Relaxed structures from a DFT study of these cases:
- bis(ethylcyclopentadienyl)ruthenium adsorbed on a full inhibitor layer of thiophene (bound by thiophene → C4H3S* + ½ H2; 3.9 per nm²) on bare TiN(100)
- bis(ethylcyclopentadienyl)ruthenium adsorbed on a full inhibitor layer of thiophene (bound by thiophene → C4H3S* + ½ H2; 3.9 per nm²), less one molecule per cell, on bare TiN(100)
- the reaction Ru(EtCp)2 → C14H17Ru* + H* (by C-H scission, on the surface's metal atoms; Ru(EtCp)2 = bis(ethylcyclopentadienyl)ruthenium) at a full inhibitor layer of thiophene (bound by thiophene → C4H3S* + ½ H2; 3.9 per nm²), less one molecule per cell, on bare TiN(100)
- the reaction [C4H3S]* + Ru(EtCp)2 → EtCp* + [C4H3S]Ru(EtCp)* (Ru(EtCp)2 = bis(ethylcyclopentadienyl)ruthenium) at a full inhibitor layer of thiophene (bound by thiophene → C4H3S* + ½ H2; 3.9 per nm²), less one molecule per cell, on bare TiN(100)

They can include metastable forms and reference structures, such as a clean host or a free molecule. Learned potentials proposed many of the starting structures, and made any amorphous part.

A slab (C42H39N80RuS7Ti80), relaxed in r2SCAN+rVV10 with the first 80 atoms held:
249
Lattice="13.3585 0 0 0 13.3585 0 0 0 30" pbc="T T F"
N 0 0 6
N 6.679 0 6
Ti 4.676 0.668 6
Ti 11.355 0.668 6
N 2.672 1.336 6
N 9.351 1.336 6
Ti 0.668 2.004 6
Ti 7.347 2.004 6
N 5.343 2.672 6
N 12.023 2.672 6
Ti 3.34 3.34 6
Ti 10.019 3.34 6
N 1.336 4.008 6
N 8.015 4.008 6
Ti 6.011 4.676 6
Ti 12.691 4.676 6
N 4.008 5.343 6
N 10.687 5.343 6
Ti 2.004 6.011 6
Ti 8.683 6.011 6
N 0 6.679 6
N 6.679 6.679 6
Ti 4.676 7.347 6
Ti 11.355 7.347 6
N 2.672 8.015 6
N 9.351 8.015 6
Ti 0.668 8.683 6
Ti 7.347 8.683 6
N 5.343 9.351 6
N 12.023 9.351 6
Ti 3.34 10.019 6
Ti 10.019 10.019 6
N 1.336 10.687 6
N 8.015 10.687 6
Ti 6.011 11.355 6
Ti 12.691 11.355 6
N 4.008 12.023 6
N 10.687 12.023 6
Ti 2.004 12.691 6
Ti 8.683 12.691 6
Ti 0 0 8.112
Ti 6.679 0 8.112
N 4.676 0.668 8.112
N 11.355 0.668 8.112
Ti 2.672 1.336 8.112
Ti 9.351 1.336 8.112
N 0.668 2.004 8.112
N 7.347 2.004 8.112
Ti 5.343 2.672 8.112
Ti 12.023 2.672 8.112
N 3.34 3.34 8.112
N 10.019 3.34 8.112
Ti 1.336 4.008 8.112
Ti 8.015 4.008 8.112
N 6.011 4.676 8.112
N 12.691 4.676 8.112
Ti 4.008 5.343 8.112
Ti 10.687 5.343 8.112
N 2.004 6.011 8.112
N 8.683 6.011 8.112
Ti 0 6.679 8.112
Ti 6.679 6.679 8.112
N 4.676 7.347 8.112
N 11.355 7.347 8.112
Ti 2.672 8.015 8.112
Ti 9.351 8.015 8.112
N 0.668 8.683 8.112
N 7.347 8.683 8.112
Ti 5.343 9.351 8.112
Ti 12.023 9.351 8.112
N 3.34 10.019 8.112
N 10.019 10.019 8.112
Ti 1.336 10.687 8.112
Ti 8.015 10.687 8.112
N 6.011 11.355 8.112
N 12.691 11.355 8.112
Ti 4.008 12.023 8.112
Ti 10.687 12.023 8.112
N 2.004 12.691 8.112
N 8.683 12.691 8.112
N 6.679 0.003 10.244
Ti 4.675 0.693 10.219
Ti 11.369 0.665 10.237
N 2.673 1.34 10.248
N 9.353 1.336 10.247
Ti 0.671 1.98 10.239
Ti 7.346 2.025 10.234
N 5.346 2.679 10.248
N 12.026 2.676 10.249
Ti 3.355 3.34 10.244
Ti 10 3.303 10.238
N 1.342 4.002 10.249
N 8.016 4.015 10.249
Ti 6.011 4.679 10.244
Ti 12.707 4.695 10.234
N 10.684 5.341 10.242
Ti 2 6.024 10.204
Ti 8.66 6.025 10.238
Ti 4.704 7.35 10.244
Ti 11.379 7.363 10.222
N 2.671 8.014 10.237
Ti 0.639 8.673 10.236
Ti 7.323 8.671 10.24
N 5.341 9.35 10.238
N 12.018 9.357 10.249
Ti 3.35 9.996 10.228
Ti 10.023 10.005 10.231
N 1.337 10.683 10.248
Ti 6.011 11.331 10.214
Ti 12.687 11.354 10.237
N 4.001 12.023 10.242
Ti 1.977 12.707 10.231
Ti 8.694 12.727 10.232
N 13.354 13.353 10.249
N 4.01 5.347 10.261
N 0.004 6.679 10.266
N 6.68 6.674 10.259
N 9.349 8.015 10.25
N 8.018 10.69 10.252
N 10.683 12.021 10.252
Ti 6.675 0.02 12.239
Ti 12.023 2.665 12.249
Ti 10.707 5.335 12.223
N 2.019 6.002 12.202
Ti 4.015 12.007 12.229
N 4.678 0.633 12.276
N 11.371 0.662 12.343
Ti 2.685 1.332 12.301
N 7.343 2.008 12.346
N 3.336 3.348 12.338
Ti 1.321 4.014 12.277
Ti 8.026 3.998 12.298
N 5.994 4.67 12.328
Ti 3.993 5.349 12.348
N 8.709 6.014 12.303
N 11.376 7.322 12.303
N 4.696 7.356 12.341
Ti 2.669 8.015 12.287
Ti 9.354 8.02 12.292
N 0.651 8.7 12.337
N 7.354 8.687 12.347
N 9.987 10.038 12.301
Ti 1.329 10.696 12.264
Ti 7.996 10.695 12.274
N 12.673 11.332 12.331
N 6.009 11.393 12.287
Ti 10.682 12.017 12.258
N 2.018 12.689 12.323
N 8.675 12.686 12.339
N 0.669 2.011 12.373
Ti 5.346 2.703 12.441
N 10.03 3.343 12.38
N 12.693 4.676 12.36
Ti 5.321 9.353 12.422
N 3.323 10.02 12.364
Ti 0.004 0.01 12.455
Ti 9.351 1.335 12.47
Ti 0.013 6.686 12.451
Ti 6.691 6.7 12.485
Ti 12.033 9.339 12.451
C 5.085 2.274 14.526
C 11.457 9.145 14.533
C 5.488 9.726 14.538
C 9.371 1.139 14.609
H 11.263 4.622 14.606
C 6.963 6.346 14.634
C 0.942 6.632 14.615
C 2.072 7.549 14.59
H 1.904 8.623 14.595
C 0.141 13.012 14.588
H 13.021 2.563 14.764
C 3.358 5.594 14.831
C 3.333 6.996 14.776
S 3.448 1.858 14.942
S 7.923 4.923 14.874
H 4.231 7.594 14.852
S 10.325 7.855 14.876
S 1.68 5.064 14.96
S 7.117 9.996 15.033
S 1.38 11.891 15.07
H 4.157 5.003 15.266
S 9.142 12.933 15.308
C 5.91 1.632 15.423
H 6.99 1.721 15.379
H 9.783 3.076 15.477
C 11.847 4.334 15.469
H 3.587 10.025 15.536
C 11.327 10.066 15.544
C 9.599 2.024 15.646
C 12.719 3.24 15.555
C 4.669 10.095 15.589
H 11.886 10.991 15.552
H 11.882 0.585 15.678
C 12.73 13.27 15.703
C 6.469 6.683 15.881
H 5.873 7.572 16.052
C 3.89 0.797 16.231
C 9.702 8.577 16.309
H 0.665 9.078 16.302
C 5.245 0.816 16.385
C 7.575 4.736 16.544
C 10.362 9.749 16.548
C 6.707 10.619 16.58
H 1.108 1.498 16.69
C 11.815 5.027 16.701
C 5.348 10.577 16.743
C 0.855 11.781 16.706
H 3.147 0.286 16.824
C 13.303 3.251 16.828
Ru 0.388 6.192 16.8
C 9.362 0.105 16.923
C 9.596 1.456 16.946
C 6.807 5.796 16.942
H 8.927 8.093 16.885
C 13.134 12.598 16.892
H 11.032 5.71 17.001
H 7.977 3.92 17.123
H 2.885 7.714 17.114
C 0.735 8.356 17.099
H 5.762 0.256 17.155
C 1.021 2.365 17.345
H 1.981 2.894 17.28
H 7.46 10.926 17.288
H 10.175 10.37 17.417
H 1.37 11.17 17.433
C 1.887 7.626 17.514
C 12.746 4.352 17.559
H 4.851 10.881 17.657
H 11.974 8.297 17.785
H 12.637 12.717 17.847
H 9.304 12.786 17.761
H 9.769 2.02 17.855
C 12.987 7.939 17.889
H 6.498 5.943 17.971
C 1.494 6.705 18.542
H 12.742 4.396 18.638
H 3.144 5.382 18.597
C 0.806 1.914 18.789
C 0.091 6.944 18.792
H 13.191 1.436 18.908
H 1.576 1.199 19.087
C 2.413 5.802 19.295
H 0.851 2.757 19.481
H 12.842 6.426 19.52
H 1.846 4.96 19.7
H 3.732 7.364 20.03
C 3.137 6.538 20.425
H 3.805 5.863 20.962
H 2.425 6.954 21.141

A slab (C38H36N80RuS6Ti80), relaxed in r2SCAN+rVV10 with the first 80 atoms held:
241
Lattice="13.3585 0 0 0 13.3585 0 0 0 30" pbc="T T F"
N 0 0 6
N 6.679 0 6
Ti 4.676 0.668 6
Ti 11.355 0.668 6
N 2.672 1.336 6
N 9.351 1.336 6
Ti 0.668 2.004 6
Ti 7.347 2.004 6
N 5.343 2.672 6
N 12.023 2.672 6
Ti 3.34 3.34 6
Ti 10.019 3.34 6
N 1.336 4.008 6
N 8.015 4.008 6
Ti 6.011 4.676 6
Ti 12.691 4.676 6
N 4.008 5.343 6
N 10.687 5.343 6
Ti 2.004 6.011 6
Ti 8.683 6.011 6
N 0 6.679 6
N 6.679 6.679 6
Ti 4.676 7.347 6
Ti 11.355 7.347 6
N 2.672 8.015 6
N 9.351 8.015 6
Ti 0.668 8.683 6
Ti 7.347 8.683 6
N 5.343 9.351 6
N 12.023 9.351 6
Ti 3.34 10.019 6
Ti 10.019 10.019 6
N 1.336 10.687 6
N 8.015 10.687 6
Ti 6.011 11.355 6
Ti 12.691 11.355 6
N 4.008 12.023 6
N 10.687 12.023 6
Ti 2.004 12.691 6
Ti 8.683 12.691 6
Ti 0 0 8.112
Ti 6.679 0 8.112
N 4.676 0.668 8.112
N 11.355 0.668 8.112
Ti 2.672 1.336 8.112
Ti 9.351 1.336 8.112
N 0.668 2.004 8.112
N 7.347 2.004 8.112
Ti 5.343 2.672 8.112
Ti 12.023 2.672 8.112
N 3.34 3.34 8.112
N 10.019 3.34 8.112
Ti 1.336 4.008 8.112
Ti 8.015 4.008 8.112
N 6.011 4.676 8.112
N 12.691 4.676 8.112
Ti 4.008 5.343 8.112
Ti 10.687 5.343 8.112
N 2.004 6.011 8.112
N 8.683 6.011 8.112
Ti 0 6.679 8.112
Ti 6.679 6.679 8.112
N 4.676 7.347 8.112
N 11.355 7.347 8.112
Ti 2.672 8.015 8.112
Ti 9.351 8.015 8.112
N 0.668 8.683 8.112
N 7.347 8.683 8.112
Ti 5.343 9.351 8.112
Ti 12.023 9.351 8.112
N 3.34 10.019 8.112
N 10.019 10.019 8.112
Ti 1.336 10.687 8.112
Ti 8.015 10.687 8.112
N 6.011 11.355 8.112
N 12.691 11.355 8.112
Ti 4.008 12.023 8.112
Ti 10.687 12.023 8.112
N 2.004 12.691 8.112
N 8.683 12.691 8.112
N 0.002 0.002 10.246
N 6.68 0.004 10.247
Ti 4.678 0.685 10.231
Ti 11.36 0.661 10.228
N 9.351 1.338 10.247
Ti 0.668 1.984 10.244
Ti 7.341 2.02 10.233
N 5.345 2.671 10.242
Ti 3.354 3.328 10.235
Ti 9.999 3.309 10.234
N 1.342 3.999 10.248
Ti 6.023 4.662 10.228
Ti 12.708 4.695 10.23
N 4.011 5.344 10.246
N 10.679 5.338 10.244
Ti 1.983 6.013 10.211
Ti 8.654 6.03 10.233
N 0 6.68 10.242
N 6.678 6.674 10.247
Ti 11.371 7.344 10.219
Ti 4.71 7.351 10.231
Ti 0.649 8.67 10.233
Ti 7.325 8.676 10.241
N 12.016 9.363 10.249
Ti 3.345 10.009 10.228
Ti 10.005 10.023 10.242
N 1.335 10.682 10.245
N 8.017 10.692 10.247
Ti 6.016 11.332 10.202
Ti 12.695 11.382 10.235
N 4.005 12.023 10.25
Ti 1.99 12.697 10.231
Ti 8.695 12.723 10.241
N 2.672 1.334 10.254
N 12.024 2.677 10.252
N 8.019 4.013 10.254
N 2.674 8.011 10.251
N 9.349 8.02 10.252
N 5.339 9.349 10.254
N 10.683 12.023 10.254
Ti 12.02 2.664 12.248
Ti 4.028 5.339 12.239
Ti 10.695 5.335 12.227
N 6.013 11.403 12.207
Ti 6.674 0.014 12.253
N 4.674 0.643 12.316
N 11.379 0.671 12.297
Ti 2.675 1.327 12.283
N 3.336 3.349 12.332
Ti 1.334 4.025 12.287
Ti 8.011 4.01 12.29
N 6.001 4.658 12.302
N 2.045 6.004 12.251
N 8.703 6.016 12.322
N 11.357 7.342 12.34
Ti 2.65 8.002 12.255
Ti 9.362 8.029 12.277
Ti 12.005 9.352 12.259
N 3.316 10.003 12.336
Ti 1.332 10.691 12.274
Ti 8.002 10.692 12.29
N 12.676 11.349 12.324
Ti 4.024 11.994 12.27
Ti 10.681 12.028 12.289
N 2.033 12.683 12.312
N 8.67 12.694 12.347
Ti 13.356 0.01 12.448
Ti 9.335 1.352 12.448
N 0.664 2.01 12.386
N 7.344 2.009 12.371
N 10.023 3.352 12.373
N 12.679 4.671 12.353
Ti 13.328 6.694 12.403
N 4.667 7.342 12.388
N 0.655 8.692 12.353
N 7.345 8.686 12.36
Ti 5.314 9.309 12.409
N 10.009 10.03 12.373
Ti 5.343 2.672 12.457
Ti 6.69 6.701 12.452
C 5.422 10.127 14.45
C 0.592 6.524 14.488
H 9.964 7.096 14.521
C 9.669 1.146 14.563
C 5.079 2.481 14.581
C 6.81 6.331 14.561
C 0.245 13.025 14.569
H 12.209 8.61 14.79
H 3.465 11.004 14.82
S 7.016 10.669 14.855
C 4.544 11.114 14.89
S 0.996 4.905 14.974
S 7.974 5.137 15.042
S 0.555 11.358 14.957
S 3.44 2.233 15.085
C 10.066 7.996 15.116
H 1.379 8.454 15.076
S 9.992 12.889 15.102
C 1.427 7.374 15.19
C 11.254 8.788 15.273
C 6.516 12.224 15.432
C 5.149 12.28 15.44
H 9.989 3.08 15.471
C 10.07 2.002 15.569
H 6.964 2.353 15.626
H 5.209 7.313 15.611
C 0.528 0.397 15.701
H 0.403 1.475 15.734
C 5.883 2.293 15.685
C 6.011 6.585 15.655
H 7.22 12.938 15.835
H 4.593 13.123 15.828
C 2.286 5.377 16.027
C 9.09 8.47 16.046
C 2.361 6.739 16.062
H 8.1 8.061 16.168
C 10.99 9.76 16.287
C 10.662 0.009 16.613
H 2.858 4.654 16.587
C 7.37 4.972 16.641
H 11.688 10.51 16.625
C 1.107 11.665 16.559
C 10.608 1.37 16.727
C 3.836 1.897 16.724
H 3.064 7.274 16.69
C 6.329 5.838 16.826
C 9.654 9.566 16.773
C 0.986 13.002 16.82
C 5.192 1.998 16.892
H 10.942 4.848 17.056
Ru 10.827 7.762 17.142
H 13.283 6.177 17.21
H 1.404 10.869 17.226
H 7.817 4.291 17.349
H 11.03 12.651 17.331
H 8.613 11.32 17.361
H 3.079 1.681 17.461
H 10.95 1.903 17.606
C 11.158 5.681 17.71
H 6.993 9.474 17.731
H 1.202 0.07 17.793
H 5.81 5.941 17.772
C 12.395 6.385 17.786
C 8.96 10.385 17.817
H 5.679 1.858 17.851
H 0.688 8.484 18.311
C 7.778 9.674 18.464
C 10.247 6.291 18.626
H 9.691 10.675 18.58
C 12.267 7.437 18.747
H 9.219 6.005 18.787
H 8.089 8.717 18.891
H 12.317 10.234 18.889
C 0.01 8.362 19.162
C 10.931 7.372 19.268
H 7.346 10.285 19.257
C 12.899 9.724 19.659
H 0.598 7.874 19.95
H 0.389 10.356 19.923
H 10.505 8.034 20.008
H 12.271 9.629 20.547

A slab (C38H36N80RuS6Ti80), relaxed in r2SCAN+rVV10 with the first 80 atoms held:
241
Lattice="13.3585 0 0 0 13.3585 0 0 0 30" pbc="T T F"
N 0 0 6
N 6.679 0 6
Ti 4.676 0.668 6
Ti 11.355 0.668 6
N 2.672 1.336 6
N 9.351 1.336 6
Ti 0.668 2.004 6
Ti 7.347 2.004 6
N 5.343 2.672 6
N 12.023 2.672 6
Ti 3.34 3.34 6
Ti 10.019 3.34 6
N 1.336 4.008 6
N 8.015 4.008 6
Ti 6.011 4.676 6
Ti 12.691 4.676 6
N 4.008 5.343 6
N 10.687 5.343 6
Ti 2.004 6.011 6
Ti 8.683 6.011 6
N 0 6.679 6
N 6.679 6.679 6
Ti 4.676 7.347 6
Ti 11.355 7.347 6
N 2.672 8.015 6
N 9.351 8.015 6
Ti 0.668 8.683 6
Ti 7.347 8.683 6
N 5.343 9.351 6
N 12.023 9.351 6
Ti 3.34 10.019 6
Ti 10.019 10.019 6
N 1.336 10.687 6
N 8.015 10.687 6
Ti 6.011 11.355 6
Ti 12.691 11.355 6
N 4.008 12.023 6
N 10.687 12.023 6
Ti 2.004 12.691 6
Ti 8.683 12.691 6
Ti 0 0 8.112
Ti 6.679 0 8.112
N 4.676 0.668 8.112
N 11.355 0.668 8.112
Ti 2.672 1.336 8.112
Ti 9.351 1.336 8.112
N 0.668 2.004 8.112
N 7.347 2.004 8.112
Ti 5.343 2.672 8.112
Ti 12.023 2.672 8.112
N 3.34 3.34 8.112
N 10.019 3.34 8.112
Ti 1.336 4.008 8.112
Ti 8.015 4.008 8.112
N 6.011 4.676 8.112
N 12.691 4.676 8.112
Ti 4.008 5.343 8.112
Ti 10.687 5.343 8.112
N 2.004 6.011 8.112
N 8.683 6.011 8.112
Ti 0 6.679 8.112
Ti 6.679 6.679 8.112
N 4.676 7.347 8.112
N 11.355 7.347 8.112
Ti 2.672 8.015 8.112
Ti 9.351 8.015 8.112
N 0.668 8.683 8.112
N 7.347 8.683 8.112
Ti 5.343 9.351 8.112
Ti 12.023 9.351 8.112
N 3.34 10.019 8.112
N 10.019 10.019 8.112
Ti 1.336 10.687 8.112
Ti 8.015 10.687 8.112
N 6.011 11.355 8.112
N 12.691 11.355 8.112
Ti 4.008 12.023 8.112
Ti 10.687 12.023 8.112
N 2.004 12.691 8.112
N 8.683 12.691 8.112
N 0.002 0.002 10.247
N 6.68 0.004 10.247
Ti 4.677 0.685 10.231
Ti 11.36 0.66 10.229
N 9.351 1.338 10.248
Ti 0.668 1.985 10.244
Ti 7.341 2.019 10.233
N 5.346 2.671 10.242
Ti 3.355 3.328 10.235
Ti 10 3.309 10.234
N 1.342 3.998 10.248
Ti 6.023 4.663 10.228
Ti 12.709 4.695 10.229
N 4.01 5.344 10.245
N 10.679 5.338 10.244
Ti 1.983 6.012 10.212
Ti 8.653 6.03 10.233
N 0 6.68 10.242
N 6.677 6.675 10.247
Ti 11.371 7.344 10.22
Ti 4.71 7.351 10.231
N 2.674 8.011 10.25
Ti 0.65 8.67 10.233
Ti 7.326 8.675 10.241
N 12.016 9.363 10.248
Ti 3.345 10.01 10.229
Ti 10.006 10.023 10.242
N 1.335 10.682 10.245
N 8.017 10.692 10.247
Ti 6.016 11.332 10.202
Ti 12.695 11.382 10.236
N 4.005 12.023 10.248
Ti 1.99 12.697 10.232
Ti 8.695 12.723 10.242
N 2.673 1.335 10.254
N 12.024 2.677 10.252
N 8.019 4.013 10.253
N 9.349 8.019 10.252
N 5.34 9.35 10.254
N 10.683 12.023 10.254
Ti 12.019 2.663 12.249
Ti 4.027 5.34 12.238
Ti 10.695 5.335 12.227
N 6.013 11.402 12.205
Ti 6.673 0.013 12.254
N 4.675 0.644 12.317
N 11.38 0.671 12.298
Ti 2.677 1.328 12.283
N 3.336 3.349 12.33
Ti 1.333 4.024 12.286
Ti 8.012 4.011 12.288
N 6.002 4.658 12.301
N 2.044 6.005 12.254
N 8.702 6.015 12.325
N 11.357 7.342 12.341
Ti 2.652 8.002 12.253
Ti 9.361 8.028 12.276
Ti 12.004 9.351 12.258
N 3.317 10.004 12.337
Ti 1.333 10.689 12.276
Ti 8.003 10.691 12.29
N 12.675 11.348 12.322
Ti 4.024 11.994 12.269
Ti 10.682 12.029 12.289
N 2.034 12.684 12.311
N 8.67 12.694 12.345
Ti 13.357 0.011 12.447
Ti 9.332 1.352 12.446
N 0.665 2.01 12.389
N 7.344 2.009 12.372
N 10.023 3.353 12.373
N 12.68 4.671 12.352
Ti 13.331 6.694 12.404
N 4.667 7.343 12.388
N 0.655 8.691 12.355
N 7.345 8.686 12.361
Ti 5.314 9.311 12.407
N 10.009 10.029 12.373
Ti 5.346 2.672 12.455
Ti 6.688 6.701 12.452
C 5.425 10.142 14.449
C 0.581 6.516 14.491
H 9.937 7.09 14.528
C 9.667 1.141 14.562
C 5.082 2.488 14.581
C 6.79 6.333 14.563
C 0.258 13.007 14.569
H 12.196 8.583 14.792
H 3.471 11.031 14.811
S 7.023 10.683 14.853
C 4.552 11.137 14.879
S 0.558 11.332 14.936
S 0.982 4.895 14.971
S 3.442 2.243 15.081
S 7.959 5.154 15.063
C 10.047 7.992 15.118
H 1.352 8.444 15.106
S 10.001 12.881 15.088
C 1.399 7.363 15.215
C 11.242 8.774 15.273
C 6.528 12.249 15.406
C 5.16 12.309 15.411
H 9.986 3.07 15.482
C 10.072 1.992 15.571
H 6.963 2.363 15.635
C 5.975 6.586 15.645
H 5.165 7.304 15.588
C 0.569 0.364 15.702
H 0.455 1.442 15.749
C 5.882 2.304 15.69
H 7.233 12.965 15.801
H 4.606 13.158 15.787
C 9.074 8.48 16.045
C 2.25 5.363 16.051
C 2.32 6.724 16.1
H 8.08 8.079 16.167
C 10.986 9.753 16.282
C 1.15 11.618 16.528
H 2.817 4.637 16.615
H 11.692 10.498 16.616
C 10.682 13.353 16.596
C 10.623 1.353 16.72
C 3.832 1.912 16.722
C 7.342 4.996 16.659
H 3.009 7.257 16.744
C 6.289 5.851 16.826
C 9.647 9.574 16.768
C 1.046 12.953 16.805
C 5.187 2.015 16.896
H 10.783 4.851 17.098
Ru 10.799 7.763 17.145
H 13.184 6.079 17.171
H 1.455 10.814 17.181
H 8.606 11.332 17.344
H 11.051 12.633 17.309
H 7.789 4.327 17.377
H 3.072 1.703 17.459
H 10.968 1.881 17.602
C 11.053 5.682 17.734
H 1.29 0.01 17.775
H 5.757 5.954 17.765
C 12.322 6.332 17.769
H 7.005 9.473 17.76
C 8.963 10.405 17.809
H 5.67 1.88 17.857
H 0.715 8.371 18.224
C 7.793 9.698 18.482
H 9.702 10.709 18.558
C 10.194 6.344 18.665
C 12.264 7.402 18.718
H 12.435 10.195 18.836
H 9.159 6.104 18.856
H 8.116 8.756 18.929
C 0.056 8.284 19.094
C 10.941 7.402 19.274
H 7.36 10.325 19.262
C 13.015 9.666 19.593
H 0.538 10.264 19.831
H 0.646 7.777 19.868
H 10.565 8.09 20.016
H 12.408 9.602 20.498

A slab (C38H36N80RuS6Ti80), relaxed in r2SCAN+rVV10 with the first 80 atoms held:
241
Lattice="13.3585 0 0 0 13.3585 0 0 0 30" pbc="T T F"
N 0 0 6
N 6.679 0 6
Ti 4.676 0.668 6
Ti 11.355 0.668 6
N 2.672 1.336 6
N 9.351 1.336 6
Ti 0.668 2.004 6
Ti 7.347 2.004 6
N 5.343 2.672 6
N 12.023 2.672 6
Ti 3.34 3.34 6
Ti 10.019 3.34 6
N 1.336 4.008 6
N 8.015 4.008 6
Ti 6.011 4.676 6
Ti 12.691 4.676 6
N 4.008 5.343 6
N 10.687 5.343 6
Ti 2.004 6.011 6
Ti 8.683 6.011 6
N 0 6.679 6
N 6.679 6.679 6
Ti 4.676 7.347 6
Ti 11.355 7.347 6
N 2.672 8.015 6
N 9.351 8.015 6
Ti 0.668 8.683 6
Ti 7.347 8.683 6
N 5.343 9.351 6
N 12.023 9.351 6
Ti 3.34 10.019 6
Ti 10.019 10.019 6
N 1.336 10.687 6
N 8.015 10.687 6
Ti 6.011 11.355 6
Ti 12.691 11.355 6
N 4.008 12.023 6
N 10.687 12.023 6
Ti 2.004 12.691 6
Ti 8.683 12.691 6
Ti 0 0 8.112
Ti 6.679 0 8.112
N 4.676 0.668 8.112
N 11.355 0.668 8.112
Ti 2.672 1.336 8.112
Ti 9.351 1.336 8.112
N 0.668 2.004 8.112
N 7.347 2.004 8.112
Ti 5.343 2.672 8.112
Ti 12.023 2.672 8.112
N 3.34 3.34 8.112
N 10.019 3.34 8.112
Ti 1.336 4.008 8.112
Ti 8.015 4.008 8.112
N 6.011 4.676 8.112
N 12.691 4.676 8.112
Ti 4.008 5.343 8.112
Ti 10.687 5.343 8.112
N 2.004 6.011 8.112
N 8.683 6.011 8.112
Ti 0 6.679 8.112
Ti 6.679 6.679 8.112
N 4.676 7.347 8.112
N 11.355 7.347 8.112
Ti 2.672 8.015 8.112
Ti 9.351 8.015 8.112
N 0.668 8.683 8.112
N 7.347 8.683 8.112
Ti 5.343 9.351 8.112
Ti 12.023 9.351 8.112
N 3.34 10.019 8.112
N 10.019 10.019 8.112
Ti 1.336 10.687 8.112
Ti 8.015 10.687 8.112
N 6.011 11.355 8.112
N 12.691 11.355 8.112
Ti 4.008 12.023 8.112
Ti 10.687 12.023 8.112
N 2.004 12.691 8.112
N 8.683 12.691 8.112
N 0.002 0.005 10.239
Ti 4.675 0.681 10.217
Ti 11.363 0.667 10.233
N 2.673 1.336 10.247
N 9.351 1.342 10.247
Ti 0.669 1.984 10.23
Ti 7.344 2.014 10.229
N 5.343 2.668 10.234
N 12.023 2.682 10.246
Ti 3.345 3.325 10.227
Ti 9.994 3.306 10.234
N 1.339 4.002 10.245
Ti 6.022 4.662 10.216
Ti 12.708 4.703 10.224
N 4.008 5.349 10.243
N 10.679 5.333 10.248
Ti 1.987 6.016 10.211
Ti 8.661 6.043 10.227
N 13.357 6.68 10.242
Ti 11.355 7.348 10.227
Ti 4.711 7.37 10.235
N 2.677 8.015 10.245
Ti 0.648 8.663 10.242
Ti 7.337 8.663 10.233
Ti 3.355 10.015 10.217
Ti 10.012 9.987 10.231
N 1.34 10.686 10.247
N 8.019 10.688 10.25
Ti 6.004 11.322 10.226
Ti 12.697 11.385 10.229
N 4.004 12.025 10.245
N 10.685 12.016 10.246
Ti 1.994 12.708 10.233
Ti 8.702 12.735 10.224
N 6.678 13.356 10.243
N 8.018 4.014 10.252
N 6.673 6.67 10.254
N 9.349 8.015 10.251
N 5.343 9.349 10.255
N 12.021 9.359 10.257
Ti 6.679 0.027 12.24
Ti 12.018 2.659 12.24
Ti 4.015 5.335 12.233
Ti 10.706 5.324 12.237
Ti 2.657 8.016 12.247
Ti 1.347 10.716 12.248
Ti 7.943 10.715 12.23
Ti 10.725 12.109 12.237
N 4.678 0.64 12.279
Ti 2.677 1.336 12.296
N 0.671 2.029 12.342
N 7.33 2.007 12.35
N 3.332 3.359 12.309
Ti 1.322 4.028 12.28
Ti 8.006 4.006 12.3
N 5.983 4.632 12.252
N 12.677 4.669 12.338
N 2.043 6.005 12.271
N 8.683 6 12.331
N 11.365 7.336 12.342
Ti 12.1 9.315 12.261
N 3.311 10.022 12.305
N 6.027 11.369 12.316
N 12.691 11.354 12.341
Ti 4.029 12.012 12.282
N 2.018 12.692 12.335
N 8.682 12.686 12.318
N 11.371 0.68 12.358
Ti 5.342 2.675 12.434
N 10.022 3.345 12.39
Ti 13.352 6.675 12.425
N 4.663 7.347 12.39
Ti 9.324 7.906 12.437
N 0.677 8.691 12.386
N 7.336 8.684 12.36
Ti 0.034 0.025 12.475
Ti 9.341 1.356 12.468
Ti 6.641 6.685 12.45
Ti 5.328 9.345 12.478
N 10.023 10.064 12.482
H 10.037 9.857 13.511
C 4.962 2.351 14.507
C 6.54 6.022 14.491
C 0.497 6.412 14.515
C 9.227 1.136 14.606
C 9.421 7.941 14.558
C 5.058 9.836 14.581
C 0.227 13.342 14.594
H 13.04 9.709 14.685
H 11.179 11.713 14.815
S 3.287 2.144 14.923
S 0.695 4.751 14.999
S 7.83 4.989 15.02
S 4.955 11.54 14.955
H 11.06 6.473 15.068
H 7.696 9.252 15.155
S 1.361 12.209 15.233
H 4.539 6.333 15.257
H 1.371 8.251 15.258
S 8.467 13.077 15.253
C 5.511 5.873 15.397
C 10.221 7.078 15.394
C 1.283 7.172 15.356
H 12.149 1.315 15.529
C 5.707 1.849 15.547
H 6.788 1.857 15.532
H 9.998 2.936 15.534
C 8.483 8.57 15.452
C 12.419 9.973 15.531
C 11.437 11.009 15.593
C 12.931 0.575 15.659
C 9.52 1.971 15.67
H 4.512 8.087 15.713
C 4.544 9.164 15.669
Ru 10.523 9.083 16.092
C 1.811 5.096 16.269
C 3.602 1.39 16.435
C 7.021 4.454 16.44
C 2.001 6.444 16.353
C 5.791 5.037 16.513
C 4.209 11.313 16.487
C 4.953 1.338 16.642
C 9.753 7.162 16.74
C 4.078 9.979 16.739
C 8.671 8.095 16.785
C 12.532 9.398 16.835
C 13.318 0.092 16.937
C 8.526 0.254 16.878
C 9.138 1.479 16.947
H 2.218 4.313 16.89
C 10.952 11.073 16.929
C 0.919 12.474 16.867
H 2.794 1.08 17.081
H 7.488 3.767 17.128
H 2.639 6.906 17.098
H 13.184 8.583 17.105
H 6.944 10.246 17.149
H 3.971 12.152 17.118
H 5.097 4.855 17.326
H 10.227 11.78 17.298
H 5.403 0.945 17.547
H 10.143 6.611 17.585
H 3.684 9.588 17.67
C 11.627 10.084 17.707
H 1.38 11.925 17.674
H 8.129 13.013 17.684
H 12.893 0.442 17.871
H 9.311 2.005 17.879
H 6.913 7.837 17.913
C 7.829 8.44 17.971
C 7.459 9.917 18.054
H 8.36 10.523 18.166
H 8.346 8.127 18.884
H 6.794 10.11 18.899
C 11.485 9.908 19.186
H 11.137 7.776 19.253
H 12.831 8.22 19.441
H 10.468 10.186 19.478
C 11.81 8.511 19.695
H 12.148 10.634 19.676
H 11.712 8.46 20.781
